Relaxed point defects in Er4Nd3Pt3 (P63mc)

Each is one defect in a periodic cell, named by the atoms that it adds and removes. Nearby atoms may have rearranged, and its site needn't be the most stable one. Unless it was free, the lattice is the bulk crystal's, which may come from another functional.

One interstitial H atom (Er8HNd6Pt6, net moment 3.1 μB), relaxed in r2SCAN with the lattice free:
21
Lattice="0.0423 0.0348 -6.3433 -5.0032 -8.5952 0.0803 -5.0115 8.6001 -0.0137" pbc="T T T"
Er -4.896 -2.846 -6.137
Er -4.859 0.689 -5.971
Er -6.843 3.919 -5.98
Er -3.025 4.012 -6.021
H -4.362 -1.123 -4.874
Nd -1.983 -1.128 -4.76
Nd -4.889 -6.348 -4.713
Nd -8.06 -1.151 -4.711
Pt -4.978 5.256 -4.456
Pt -6.993 1.589 -4.423
Pt -2.76 1.778 -4.448
Er -4.934 2.836 -2.985
Er -6.844 -4.016 -2.759
Er -3.014 -4.007 -2.791
Er -4.998 -0.738 -2.84
Nd -1.906 1.119 -1.604
Nd -5.01 6.303 -1.606
Nd -7.967 1.052 -1.544
Pt -2.866 -1.655 -1.351
Pt -4.88 -5.31 -1.222
Pt -7.08 -1.74 -1.207
